Relaxed structures: Ag2Ga with Sn on 2 of 9 Ga sites

The cell and atoms relaxed within their starting symmetry. The learned potential PET-MAD chose the sites of any additives.

The crystal (Ag18Ga7Sn2), relaxed in r2SCAN:
{"group": "Cm", "cell": {"a": 9.807, "b": 13.589, "c": 8.414, "beta": 122.78}, "sites": [["Ag", "2a", 0.0487, 0, 0.4094], ["Ag", "2a", 0.1006, 0, 0.7955], ["Ag", "2a", 0.2102, 0.5, 0.0634], ["Ag", "2a", 0.2643, 0.5, 0.4793], ["Ag", "2a", 0.3787, 0, 0.7442], ["Ag", "2a", 0.4378, 0, 0.1324], ["Ag", "4b", 0.0582, 0.3214, 0.3834], ["Ag", "4b", 0.117, 0.3481, 0.7686], ["Ag", "4b", 0.2293, 0.1775, 0.0395], ["Ag", "4b", 0.2804, 0.146, 0.4407], ["Ag", "4b", 0.3946, 0.3167, 0.7174], ["Ag", "4b", 0.4574, 0.3467, 0.0954], ["Ga", "2a", 0.1701, 0, 0.1663], ["Ga", "2a", 0.3376, 0.5, 0.8396], ["Ga", "2a", 0.4981, 0, 0.502], ["Ga", "4b", 0.1702, 0.1672, 0.673], ["Ga", "4b", 0.4911, 0.1646, 0.9887], ["Sn", "4b", 0.3288, 0.3329, 0.3273]]}
